Relaxed structures from a DFT study of the reaction O-H* + AlMe2Cl → O-AlMeCl* + CH4 (first ligand exchange) on hydroxylated hexagonal La2O3(0001), with 10.0 OH per nm²

They can include metastable forms and reference structures, such as a clean host or a free molecule. Learned potentials proposed many of the starting structures, and made any amorphous part.

A slab (AlC2ClH18La36O60), relaxed in r2SCAN+rVV10 with the first 45 atoms held:
118
Lattice="11.7859 0 0 -5.893 10.2069 0 0 0 27.5" pbc="T T F"
O 1.963 1.134 6
O 5.891 1.134 6
O 9.82 1.134 6
O -0.001 4.536 6
O 3.927 4.536 6
O 7.856 4.536 6
O -1.966 7.938 6
O 1.963 7.938 6
O 5.891 7.938 6
La -0.001 2.267 6.603
La 3.928 2.267 6.603
La 7.856 2.267 6.603
La -1.965 5.67 6.603
La 1.963 5.67 6.603
La 5.892 5.67 6.603
La -3.93 9.072 6.603
La -0.001 9.072 6.603
La 3.928 9.072 6.603
O 3.926 0 8.106
O 7.855 0 8.106
O 11.784 0 8.106
O 1.962 3.402 8.106
O 5.891 3.402 8.106
O 9.82 3.402 8.106
O -0.002 6.805 8.106
O 3.926 6.805 8.106
O 7.855 6.805 8.106
La 1.96 1.131 9.585
La 5.888 1.131 9.585
La 9.817 1.131 9.585
La -0.005 4.533 9.585
La 3.924 4.533 9.585
La 7.853 4.533 9.585
La -1.969 7.936 9.585
La 1.96 7.936 9.585
La 5.888 7.936 9.585
O -0.004 2.265 10.241
O 3.924 2.265 10.241
O 7.853 2.265 10.241
O -1.968 5.668 10.241
O 1.96 5.668 10.241
O 5.889 5.668 10.241
O -3.933 9.07 10.241
O -0.004 9.07 10.241
O 3.924 9.07 10.241
O 5.887 1.045 12.029
O 1.894 1.165 12.037
O 9.881 1.169 12.045
O 5.886 7.93 11.954
O 3.98 4.569 12.093
O 7.785 4.569 12.084
O -1.921 7.893 12.125
O 1.928 7.91 12.132
O 0 4.556 12.267
La 3.903 2.221 12.672
La 7.869 2.226 12.687
La -2.058 5.633 12.742
La 2.049 5.646 12.744
La 5.886 5.78 12.726
La -3.983 9.09 12.745
La -0.006 9.067 12.664
La -0.005 2.233 12.815
La 3.994 9.103 12.753
O 5.866 2.811 14.195
O 5.956 9.862 14.176
O 2.493 3.21 14.324
O 9.246 3.258 14.32
O -4.041 7.183 14.306
O 4.041 7.233 14.294
O 3.66 0.208 14.425
O 8.113 0.274 14.482
H 5.882 3.686 14.669
O 0.019 8.711 15.037
O 1.72 5.85 15.118
O -1.674 5.884 15.099
O 5.87 5.198 15.231
O -0.039 2.331 15.357
La 5.888 0.831 15.694
La 5.887 7.802 15.728
La 2.007 1.352 15.776
La 3.693 4.635 15.839
La 8.083 4.706 15.813
La 9.693 1.435 15.884
La -2.045 8.018 15.912
La 2.074 7.986 15.931
La -0.002 4.632 16.114
O 4.232 2.34 16.718
O 7.459 2.426 16.728
O 4.153 9.351 16.701
O -4.23 9.406 16.835
O 3.889 6.573 17.244
O -1.925 3.765 17.323
O 7.922 6.675 17.27
O 0.046 6.869 17.262
O 1.852 3.566 17.362
O -1.245 9.709 17.523
H 4.155 2.333 17.677
H 7.608 2.324 17.676
H -4.105 9.032 17.712
H 4.186 9.336 17.664
O 1.309 9.686 17.716
H 0.314 9.543 17.808
H 9.712 3.458 18.222
H 7.961 6.545 18.222
H 3.823 6.741 18.188
H 0.006 7.11 18.192
H 1.942 3.56 18.319
H -1.656 10.133 18.279
Cl 9.481 1.216 19.138
Al 1.941 9.898 19.384
H 2.322 7.342 19.716
H 3.885 8.174 19.658
H 5.995 1.389 20.001
C 2.85 8.257 20.012
C 6.401 0.484 20.471
H -0.331 9.997 20.603
H 2.911 8.239 21.105
H 6.728 0.773 21.474

A slab (AlC2ClH18La36O60), relaxed in r2SCAN+rVV10 with the first 45 atoms held:
118
Lattice="11.7859 0 0 -5.893 10.2069 0 0 0 27.5" pbc="T T F"
O 1.963 1.134 6
O 5.891 1.134 6
O 9.82 1.134 6
O -0.001 4.536 6
O 3.927 4.536 6
O 7.856 4.536 6
O -1.966 7.938 6
O 1.963 7.938 6
O 5.891 7.938 6
La -0.001 2.267 6.603
La 3.928 2.267 6.603
La 7.856 2.267 6.603
La -1.965 5.67 6.603
La 1.963 5.67 6.603
La 5.892 5.67 6.603
La -3.93 9.072 6.603
La -0.001 9.072 6.603
La 3.928 9.072 6.603
O 3.926 0 8.106
O 7.855 0 8.106
O 11.784 0 8.106
O 1.962 3.402 8.106
O 5.891 3.402 8.106
O 9.82 3.402 8.106
O -0.002 6.805 8.106
O 3.926 6.805 8.106
O 7.855 6.805 8.106
La 1.96 1.131 9.585
La 5.888 1.131 9.585
La 9.817 1.131 9.585
La -0.005 4.533 9.585
La 3.924 4.533 9.585
La 7.853 4.533 9.585
La -1.969 7.936 9.585
La 1.96 7.936 9.585
La 5.888 7.936 9.585
O -0.004 2.265 10.241
O 3.924 2.265 10.241
O 7.853 2.265 10.241
O -1.968 5.668 10.241
O 1.96 5.668 10.241
O 5.889 5.668 10.241
O -3.933 9.07 10.241
O -0.004 9.07 10.241
O 3.924 9.07 10.241
O 5.887 1.045 12.029
O 1.894 1.166 12.037
O 9.881 1.169 12.044
O 5.886 7.93 11.953
O 3.979 4.57 12.092
O 7.784 4.569 12.084
O -1.921 7.892 12.125
O 1.929 7.91 12.132
O 0.002 4.557 12.269
La 3.904 2.222 12.673
La 7.869 2.226 12.687
La -2.058 5.632 12.741
La 2.05 5.648 12.746
La 5.886 5.78 12.727
La -3.983 9.09 12.745
La -0.006 9.068 12.664
La -0.006 2.232 12.815
La 3.995 9.103 12.754
O 5.866 2.812 14.194
O 5.959 9.864 14.175
O 2.497 3.21 14.328
O 9.246 3.26 14.319
O -4.043 7.181 14.305
O 4.043 7.236 14.295
O 3.661 0.205 14.426
O 8.114 0.277 14.482
H 5.883 3.686 14.67
O 0.023 8.711 15.037
O 1.725 5.848 15.121
O -1.671 5.885 15.097
O 5.869 5.198 15.233
O -0.04 2.332 15.354
La 5.888 0.831 15.695
La 5.888 7.801 15.73
La 2.004 1.35 15.774
La 3.695 4.631 15.847
La 8.084 4.709 15.812
La 9.692 1.436 15.885
La -2.042 8.019 15.908
La 2.076 7.986 15.935
La 0 4.632 16.111
O 4.23 2.335 16.72
O 7.458 2.43 16.726
O 4.156 9.351 16.7
O -4.222 9.404 16.835
O 3.892 6.574 17.247
O -1.923 3.77 17.322
O 7.925 6.675 17.271
O 0.05 6.869 17.261
O 1.849 3.558 17.366
O -1.242 9.704 17.522
H 4.146 2.332 17.679
H 7.603 2.33 17.675
H -4.091 9.017 17.706
H 4.19 9.339 17.664
O 1.31 9.687 17.718
H 0.315 9.543 17.81
H 9.714 3.462 18.221
H 7.967 6.542 18.222
H 3.825 6.743 18.191
H 0.003 7.112 18.19
H 1.915 3.548 18.324
H -1.662 10.132 18.271
Cl 9.483 1.225 19.132
Al 1.939 9.909 19.386
H 2.315 7.354 19.728
H 3.879 8.184 19.667
H 5.992 1.408 19.983
C 2.844 8.269 20.021
C 6.401 0.511 20.466
H -0.33 10.027 20.614
H 2.906 8.254 21.114
H 6.734 0.817 21.462

A slab (AlC2ClH18La36O60), relaxed in r2SCAN+rVV10 with the first 45 atoms held:
118
Lattice="11.7859 0 0 -5.893 10.2069 0 0 0 27.5" pbc="T T F"
O 1.963 1.134 6
O 5.891 1.134 6
O 9.82 1.134 6
O -0.001 4.536 6
O 3.927 4.536 6
O 7.856 4.536 6
O -1.966 7.938 6
O 1.963 7.938 6
O 5.891 7.938 6
La -0.001 2.267 6.603
La 3.928 2.267 6.603
La 7.856 2.267 6.603
La -1.965 5.67 6.603
La 1.963 5.67 6.603
La 5.892 5.67 6.603
La -3.93 9.072 6.603
La -0.001 9.072 6.603
La 3.928 9.072 6.603
O 3.926 0 8.106
O 7.855 0 8.106
O 11.784 0 8.106
O 1.962 3.402 8.106
O 5.891 3.402 8.106
O 9.82 3.402 8.106
O -0.002 6.805 8.106
O 3.926 6.805 8.106
O 7.855 6.805 8.106
La 1.96 1.131 9.585
La 5.888 1.131 9.585
La 9.817 1.131 9.585
La -0.005 4.533 9.585
La 3.924 4.533 9.585
La 7.853 4.533 9.585
La -1.969 7.936 9.585
La 1.96 7.936 9.585
La 5.888 7.936 9.585
O -0.004 2.265 10.241
O 3.924 2.265 10.241
O 7.853 2.265 10.241
O -1.968 5.668 10.241
O 1.96 5.668 10.241
O 5.889 5.668 10.241
O -3.933 9.07 10.241
O -0.004 9.07 10.241
O 3.924 9.07 10.241
O 5.892 1.045 12.025
O 1.888 1.169 12.04
O 9.884 1.166 12.04
O 5.888 7.923 11.958
O 3.983 4.576 12.081
O 7.799 4.58 12.091
O -1.934 7.899 12.128
O 1.917 7.896 12.129
O -0.001 4.556 12.257
La 3.908 2.224 12.672
La 7.872 2.228 12.673
La 2.049 5.639 12.748
La 5.887 5.774 12.729
La -0.007 9.068 12.66
La 3.98 9.094 12.749
La -0.006 2.235 12.817
La -2.047 5.639 12.751
La -3.996 9.099 12.753
O 5.889 2.833 14.153
O 5.862 9.854 14.178
O 2.552 3.238 14.337
O 9.278 3.241 14.31
O -4.034 7.238 14.329
O 4.022 7.194 14.309
O 8.112 0.233 14.438
O 3.665 0.252 14.42
H 5.895 3.682 14.665
O -0.009 8.697 15.027
O -1.694 5.858 15.132
O 1.681 5.853 15.122
O 5.904 5.213 15.244
O 0.027 2.345 15.355
La 5.886 0.833 15.664
La 5.879 7.821 15.739
La 2.094 1.413 15.843
La 9.747 1.402 15.802
La 3.707 4.688 15.83
La 8.094 4.674 15.832
La -2.074 8.016 15.922
La 2.049 7.994 15.909
La -0.001 4.634 16.166
O 7.542 2.359 16.647
O 4.317 2.431 16.707
O 4.113 9.37 16.732
O -4.295 9.433 16.806
O 3.851 6.618 17.283
O 7.922 6.651 17.267
O 0.013 6.892 17.286
O -1.882 3.63 17.364
O 1.878 3.597 17.369
O -1.382 9.778 17.457
H 7.368 2.363 17.601
H 4.502 2.381 17.655
H -4.057 9.197 17.708
H 4.047 9.294 17.69
H 0.267 9.417 17.724
O 1.232 9.667 17.689
H 7.93 6.616 18.228
H 3.83 6.673 18.242
H 0.022 7.108 18.224
H 4.362 0.053 18.275
H 2.139 3.531 18.291
H 9.649 3.486 18.279
H 9.745 1.314 18.78
Al 7.491 0.028 19.361
C 9.366 0.631 19.55
Cl 6.189 1.864 19.53
H 4.202 10.022 19.634
H -0.131 8.665 20.441
H 9.444 1.185 20.492
H 1.466 7.928 20.507
C 0.931 8.879 20.614
H 1.021 9.173 21.663

A slab (AlCClH14La36O60), relaxed in r2SCAN+rVV10 with the first 45 atoms held:
113
Lattice="11.7859 0 0 -5.893 10.2069 0 0 0 27.5" pbc="T T F"
O 1.963 1.134 6
O 5.891 1.134 6
O 9.82 1.134 6
O -0.001 4.536 6
O 3.927 4.536 6
O 7.856 4.536 6
O -1.966 7.938 6
O 1.963 7.938 6
O 5.891 7.938 6
La -0.001 2.267 6.603
La 3.928 2.267 6.603
La 7.856 2.267 6.603
La -1.965 5.67 6.603
La 1.963 5.67 6.603
La 5.892 5.67 6.603
La -3.93 9.072 6.603
La -0.001 9.072 6.603
La 3.928 9.072 6.603
O 3.926 0 8.106
O 7.855 0 8.106
O 11.784 0 8.106
O 1.962 3.402 8.106
O 5.891 3.402 8.106
O 9.82 3.402 8.106
O -0.002 6.805 8.106
O 3.926 6.805 8.106
O 7.855 6.805 8.106
La 1.96 1.131 9.585
La 5.888 1.131 9.585
La 9.817 1.131 9.585
La -0.005 4.533 9.585
La 3.924 4.533 9.585
La 7.853 4.533 9.585
La -1.969 7.936 9.585
La 1.96 7.936 9.585
La 5.888 7.936 9.585
O -0.004 2.265 10.241
O 3.924 2.265 10.241
O 7.853 2.265 10.241
O -1.968 5.668 10.241
O 1.96 5.668 10.241
O 5.889 5.668 10.241
O -3.933 9.07 10.241
O -0.004 9.07 10.241
O 3.924 9.07 10.241
O 5.904 1.046 12.029
O 1.881 1.179 12.042
O 9.888 1.155 12.045
O 5.892 7.928 11.969
O 3.997 4.585 12.073
O 7.817 4.579 12.107
O -1.957 7.905 12.121
O 1.903 7.878 12.119
O -0.013 4.557 12.273
La 3.916 2.232 12.677
La 7.883 2.223 12.674
La 2.052 5.629 12.747
La 5.894 5.773 12.733
La -3.997 9.115 12.75
La -0.015 9.063 12.65
La -0.004 2.242 12.816
La -2.047 5.653 12.771
La 3.95 9.072 12.75
O 5.931 2.834 14.15
O 5.721 9.842 14.248
O 9.294 3.166 14.348
O 2.598 3.279 14.339
O 4.011 7.142 14.325
O 8.127 0.132 14.434
O 3.667 0.293 14.375
O -4.039 7.343 14.351
H 5.908 3.684 14.66
O -0.052 8.646 14.994
O 1.639 5.866 15.112
O 5.956 5.218 15.237
O -1.762 5.794 15.164
O 0.12 2.322 15.348
La 5.874 0.801 15.636
La 9.862 1.283 15.73
La 5.883 7.837 15.739
La 3.725 4.752 15.802
La 2.214 1.442 15.909
La 8.1 4.557 15.905
La 1.981 7.99 15.91
La -2.108 8.009 15.954
La -0.003 4.597 16.149
O 7.616 2.193 16.723
O 4.412 2.543 16.65
O -4.356 9.468 16.808
O 3.993 9.402 16.929
O 7.898 6.614 17.261
O 3.847 6.681 17.325
O -0.032 6.885 17.279
O -1.512 9.937 17.318
O -1.82 3.527 17.379
O 1.928 3.657 17.371
H 4.53 2.377 17.597
H 7.393 2.195 17.664
H 4.048 8.833 17.704
H -4.003 9.341 17.696
O 1.133 9.637 17.752
H 1.919 10.079 18.086
H 7.866 6.653 18.221
H -0.015 7.007 18.233
H 9.721 3.328 18.286
H 2.202 3.594 18.29
H 3.8 6.512 18.27
Al -0.434 9.8 18.66
Cl 5.757 1.634 19.539
H -1.449 7.685 19.773
C -0.777 8.493 20.085
H 0.138 8.02 20.458
H -1.246 8.971 20.95

A slab (AlCClH14La36O60), relaxed in r2SCAN+rVV10 with the first 45 atoms held:
113
Lattice="11.7859 0 0 -5.893 10.2069 0 0 0 27.5" pbc="T T F"
O 1.963 1.134 6
O 5.891 1.134 6
O 9.82 1.134 6
O -0.001 4.536 6
O 3.927 4.536 6
O 7.856 4.536 6
O -1.966 7.938 6
O 1.963 7.938 6
O 5.891 7.938 6
La -0.001 2.267 6.603
La 3.928 2.267 6.603
La 7.856 2.267 6.603
La -1.965 5.67 6.603
La 1.963 5.67 6.603
La 5.892 5.67 6.603
La -3.93 9.072 6.603
La -0.001 9.072 6.603
La 3.928 9.072 6.603
O 3.926 0 8.106
O 7.855 0 8.106
O 11.784 0 8.106
O 1.962 3.402 8.106
O 5.891 3.402 8.106
O 9.82 3.402 8.106
O -0.002 6.805 8.106
O 3.926 6.805 8.106
O 7.855 6.805 8.106
La 1.96 1.131 9.585
La 5.888 1.131 9.585
La 9.817 1.131 9.585
La -0.005 4.533 9.585
La 3.924 4.533 9.585
La 7.853 4.533 9.585
La -1.969 7.936 9.585
La 1.96 7.936 9.585
La 5.888 7.936 9.585
O -0.004 2.265 10.241
O 3.924 2.265 10.241
O 7.853 2.265 10.241
O -1.968 5.668 10.241
O 1.96 5.668 10.241
O 5.889 5.668 10.241
O -3.933 9.07 10.241
O -0.004 9.07 10.241
O 3.924 9.07 10.241
O 5.903 1.046 12.026
O 1.882 1.179 12.039
O 9.89 1.156 12.045
O 5.891 7.927 11.966
O 3.995 4.586 12.073
O 7.815 4.577 12.104
O -1.955 7.904 12.121
O 1.903 7.881 12.118
O -0.013 4.558 12.272
La 3.915 2.231 12.675
La 7.883 2.223 12.674
La 2.051 5.631 12.746
La 5.896 5.773 12.733
La -0.016 9.064 12.65
La 3.953 9.073 12.75
La -0.002 2.242 12.814
La -2.049 5.652 12.771
La -3.998 9.114 12.751
O 5.926 2.836 14.148
O 5.738 9.837 14.24
O 9.292 3.175 14.347
O 2.586 3.276 14.334
O 4.013 7.147 14.323
O -4.041 7.326 14.343
O 8.127 0.142 14.436
O 3.666 0.287 14.37
H 5.908 3.685 14.659
O -0.046 8.649 14.994
O 1.645 5.868 15.115
O 5.954 5.216 15.238
O -1.754 5.799 15.163
O 0.113 2.319 15.354
La 5.873 0.803 15.637
La 9.852 1.294 15.738
La 5.883 7.836 15.736
La 3.724 4.747 15.8
La 2.207 1.438 15.904
La 8.101 4.568 15.902
La -2.103 8.011 15.949
La 1.984 7.99 15.916
La 0 4.598 16.147
O 4.405 2.539 16.646
O 7.61 2.201 16.723
O -4.354 9.465 16.806
O 3.994 9.406 16.928
O 7.901 6.618 17.259
O 3.857 6.678 17.317
O -0.022 6.888 17.277
O -1.512 9.938 17.311
O -1.821 3.531 17.377
O 1.927 3.653 17.371
H 4.52 2.373 17.593
H 7.385 2.207 17.664
H 4.059 8.853 17.713
H -3.992 9.339 17.69
O 1.13 9.638 17.761
H 1.912 10.085 18.099
H 7.866 6.668 18.218
H -0.001 7.015 18.23
H 9.721 3.343 18.287
H 2.207 3.588 18.288
H 3.814 6.518 18.265
Al -0.441 9.807 18.66
Cl 5.748 1.643 19.533
H -1.368 7.64 19.768
C -0.803 8.521 20.096
H 0.108 8.155 20.58
H -1.397 8.991 20.886

A slab (AlCClH14La36O60), relaxed in r2SCAN+rVV10 with the first 45 atoms held:
113
Lattice="11.7859 0 0 -5.893 10.2069 0 0 0 27.5" pbc="T T F"
O 1.963 1.134 6
O 5.891 1.134 6
O 9.82 1.134 6
O -0.001 4.536 6
O 3.927 4.536 6
O 7.856 4.536 6
O -1.966 7.938 6
O 1.963 7.938 6
O 5.891 7.938 6
La -0.001 2.267 6.603
La 3.928 2.267 6.603
La 7.856 2.267 6.603
La -1.965 5.67 6.603
La 1.963 5.67 6.603
La 5.892 5.67 6.603
La -3.93 9.072 6.603
La -0.001 9.072 6.603
La 3.928 9.072 6.603
O 3.926 0 8.106
O 7.855 0 8.106
O 11.784 0 8.106
O 1.962 3.402 8.106
O 5.891 3.402 8.106
O 9.82 3.402 8.106
O -0.002 6.805 8.106
O 3.926 6.805 8.106
O 7.855 6.805 8.106
La 1.96 1.131 9.585
La 5.888 1.131 9.585
La 9.817 1.131 9.585
La -0.005 4.533 9.585
La 3.924 4.533 9.585
La 7.853 4.533 9.585
La -1.969 7.936 9.585
La 1.96 7.936 9.585
La 5.888 7.936 9.585
O -0.004 2.265 10.241
O 3.924 2.265 10.241
O 7.853 2.265 10.241
O -1.968 5.668 10.241
O 1.96 5.668 10.241
O 5.889 5.668 10.241
O -3.933 9.07 10.241
O -0.004 9.07 10.241
O 3.924 9.07 10.241
O 5.894 1.038 12.011
O 9.884 1.172 12.038
O 5.89 7.952 11.959
O 1.89 1.163 12.051
O 4.001 4.56 12.094
O 7.783 4.576 12.099
O -1.945 7.892 12.127
O -0.004 4.56 12.24
O 1.919 7.894 12.151
La 3.922 2.207 12.678
La 7.865 2.225 12.686
La 2.058 5.619 12.725
La -0.02 9.067 12.663
La 3.98 9.106 12.74
La -0.007 2.251 12.797
La -2.057 5.628 12.751
La 5.888 5.805 12.753
La -3.986 9.089 12.769
O 5.884 2.735 14.233
O 2.545 3.198 14.321
O 9.259 3.239 14.301
O 4.06 7.232 14.29
O 5.866 9.893 14.268
O 3.644 0.184 14.441
O 8.147 0.196 14.438
O -4.087 7.255 14.352
H 5.896 3.63 14.669
O 0.002 8.697 15.016
O 1.723 5.809 15.08
O -1.706 5.877 15.115
O 5.887 5.151 15.205
O 0.003 2.376 15.322
La 5.928 0.781 15.765
La 2.024 1.366 15.772
La 9.787 1.351 15.79
La 3.718 4.613 15.835
La 8.088 4.66 15.839
La 5.843 7.871 15.799
La 2.089 7.96 15.792
La -2.051 8.017 15.953
La -0.003 4.648 16.143
O 4.254 2.309 16.741
O 7.558 2.333 16.732
O -4.167 9.439 16.896
O 4.06 9.374 16.907
O 3.903 6.558 17.192
O 0.073 6.877 17.238
O -1.911 3.782 17.329
O 7.876 6.663 17.27
O 1.87 3.555 17.356
O -1.109 9.685 17.582
H 7.746 2.218 17.672
H 4.159 2.325 17.698
O 1.563 9.62 17.717
H -4.153 9.065 17.782
H 3.871 6.807 18.12
H 0.057 7.205 18.141
H 0.67 9.519 18.102
H 9.765 3.375 18.193
H 7.924 6.532 18.222
H -1.738 10.124 18.159
H 1.956 3.554 18.313
Al 3.208 9.514 18.425
Cl 9.609 1.306 19.234
H 2.768 7.307 19.759
C 3.366 8.217 19.892
H 4.397 7.905 20.091
H 3.009 8.679 20.818

A slab (AlCClH14La36O60), relaxed in r2SCAN+rVV10 with the first 45 atoms held:
113
Lattice="11.7859 0 0 -5.893 10.2069 0 0 0 27.5" pbc="T T F"
O 1.963 1.134 6
O 5.892 1.134 6
O 9.82 1.134 6
O -0.001 4.536 6
O 3.927 4.536 6
O 7.856 4.536 6
O -1.966 7.938 6
O 1.963 7.938 6
O 5.892 7.938 6
La -0.001 2.267 6.603
La 3.928 2.267 6.603
La 7.856 2.267 6.603
La -1.965 5.67 6.603
La 1.963 5.67 6.603
La 5.892 5.67 6.603
La -3.93 9.072 6.603
La -0.001 9.072 6.603
La 3.928 9.072 6.603
O 3.926 0 8.106
O 7.855 0 8.106
O 11.784 0 8.106
O 1.962 3.402 8.106
O 5.891 3.402 8.106
O 9.82 3.402 8.106
O -0.002 6.805 8.106
O 3.926 6.805 8.106
O 7.855 6.805 8.106
La 1.96 1.131 9.585
La 5.888 1.131 9.585
La 9.817 1.131 9.585
La -0.005 4.533 9.585
La 3.924 4.533 9.585
La 7.853 4.533 9.585
La -1.969 7.936 9.585
La 1.96 7.936 9.585
La 5.888 7.936 9.585
O -0.004 2.265 10.241
O 3.924 2.265 10.241
O 7.853 2.265 10.241
O -1.968 5.668 10.241
O 1.96 5.668 10.241
O 5.889 5.668 10.241
O -3.933 9.07 10.241
O -0.004 9.07 10.241
O 3.924 9.07 10.241
O 5.874 1.046 12.025
O 1.888 1.156 12.045
O 9.895 1.178 12.041
O 5.886 7.927 11.966
O 3.963 4.576 12.104
O 7.782 4.585 12.073
O -1.912 7.881 12.118
O 1.947 7.905 12.122
O 0.004 4.559 12.272
La 3.894 2.222 12.673
La 7.862 2.231 12.675
La -2.06 5.632 12.746
La 5.883 5.773 12.734
La -3.961 9.072 12.749
La 0.008 9.064 12.65
La -0.006 2.243 12.815
La 2.042 5.652 12.77
La 3.99 9.114 12.751
O 5.852 2.832 14.149
O 6.045 9.835 14.244
O 2.485 3.174 14.346
O 9.188 3.275 14.335
O -4.024 7.142 14.32
O 4.033 7.325 14.342
O 3.649 0.141 14.435
O 8.11 0.286 14.372
H 5.869 3.681 14.66
O 0.037 8.649 14.994
O -1.653 5.868 15.113
O 5.823 5.214 15.241
O 1.746 5.799 15.162
O -0.122 2.32 15.348
La 5.903 0.802 15.637
La 1.924 1.292 15.734
La 5.895 7.836 15.738
La 8.052 4.747 15.8
La 9.569 1.439 15.904
La 3.675 4.568 15.902
La -1.993 7.989 15.916
La 2.094 8.011 15.948
La -0.009 4.598 16.144
O 7.373 2.537 16.648
O 4.165 2.2 16.721
O 4.347 9.466 16.804
O -4.005 9.405 16.926
O 3.876 6.62 17.259
O 7.928 6.676 17.318
O 0.016 6.887 17.277
O 1.502 9.933 17.316
O 1.812 3.534 17.377
O -1.933 3.652 17.37
H 7.256 2.371 17.595
H 4.388 2.205 17.662
H -4.065 8.862 17.719
H 3.983 9.338 17.687
O -1.144 9.638 17.754
H -1.925 10.088 18.09
H 3.898 6.666 18.219
H -0.002 7.009 18.231
H 2.05 3.345 18.288
H 9.576 3.591 18.288
H 7.973 6.519 18.265
Al 0.425 9.801 18.66
Cl 6.017 1.638 19.533
H 1.404 7.669 19.779
C 0.766 8.503 20.092
H -0.155 8.066 20.494
H 1.27 8.98 20.938

A slab (AlCClH14La36O60), relaxed in r2SCAN+rVV10 with the first 45 atoms held:
113
Lattice="11.7859 0 0 -5.893 10.2069 0 0 0 27.5" pbc="T T F"
O 1.963 1.134 6
O 5.891 1.134 6
O 9.82 1.134 6
O -0.001 4.536 6
O 3.927 4.536 6
O 7.856 4.536 6
O -1.966 7.938 6
O 1.963 7.938 6
O 5.891 7.938 6
La -0.001 2.267 6.603
La 3.928 2.267 6.603
La 7.856 2.267 6.603
La -1.965 5.67 6.603
La 1.963 5.67 6.603
La 5.892 5.67 6.603
La -3.93 9.072 6.603
La -0.001 9.072 6.603
La 3.928 9.072 6.603
O 3.926 0 8.106
O 7.855 0 8.106
O 11.784 0 8.106
O 1.962 3.402 8.106
O 5.891 3.402 8.106
O 9.82 3.402 8.106
O -0.002 6.805 8.106
O 3.926 6.805 8.106
O 7.855 6.805 8.106
La 1.96 1.131 9.585
La 5.888 1.131 9.585
La 9.817 1.131 9.585
La -0.005 4.533 9.585
La 3.924 4.533 9.585
La 7.853 4.533 9.585
La -1.969 7.936 9.585
La 1.96 7.936 9.585
La 5.888 7.936 9.585
O -0.004 2.265 10.241
O 3.924 2.265 10.241
O 7.853 2.265 10.241
O -1.968 5.668 10.241
O 1.96 5.668 10.241
O 5.889 5.668 10.241
O -3.933 9.07 10.241
O -0.004 9.07 10.241
O 3.924 9.07 10.241
O 5.893 1.039 12.011
O 9.884 1.172 12.039
O 5.89 7.952 11.959
O 1.89 1.164 12.051
O 4.002 4.56 12.095
O 7.785 4.577 12.099
O -1.945 7.893 12.13
O -0.003 4.561 12.24
O 1.918 7.894 12.15
La 3.921 2.207 12.678
La 7.865 2.225 12.684
La 2.059 5.62 12.726
La -0.019 9.067 12.663
La 3.979 9.105 12.741
La -0.008 2.252 12.797
La -2.055 5.627 12.752
La 5.888 5.804 12.755
La -3.987 9.09 12.767
O 5.885 2.733 14.232
O 2.547 3.197 14.322
O 9.261 3.238 14.299
O 4.058 7.223 14.289
O 5.855 9.894 14.272
O 3.64 0.18 14.446
O 8.146 0.194 14.433
O -4.088 7.265 14.355
H 5.898 3.628 14.67
O 0 8.697 15.017
O 1.718 5.808 15.08
O -1.711 5.876 15.119
O 5.891 5.153 15.207
O 0.007 2.377 15.324
La 5.928 0.78 15.766
La 9.792 1.343 15.78
La 2.026 1.37 15.777
La 3.72 4.617 15.831
La 8.09 4.655 15.845
La 5.842 7.872 15.8
La 2.082 7.955 15.797
La -2.058 8.02 15.948
La -0.006 4.648 16.149
O 4.258 2.313 16.741
O 7.564 2.327 16.73
O -4.171 9.442 16.899
O 4.054 9.375 16.906
O 3.902 6.557 17.194
O 0.082 6.879 17.239
O -1.91 3.782 17.337
O 7.873 6.663 17.271
O 1.876 3.562 17.356
O -1.114 9.684 17.58
H 7.753 2.209 17.669
H 4.167 2.335 17.699
O 1.558 9.619 17.72
H -4.15 9.069 17.785
H 3.867 6.801 18.123
H 0.049 7.211 18.14
H 0.666 9.516 18.105
H 9.766 3.363 18.195
H 7.923 6.535 18.223
H -1.744 10.128 18.152
H 1.965 3.563 18.312
Al 3.205 9.515 18.426
Cl 9.597 1.304 19.244
H 2.744 7.314 19.757
C 3.369 8.206 19.883
H 4.397 7.865 20.05
H 3.051 8.668 20.823
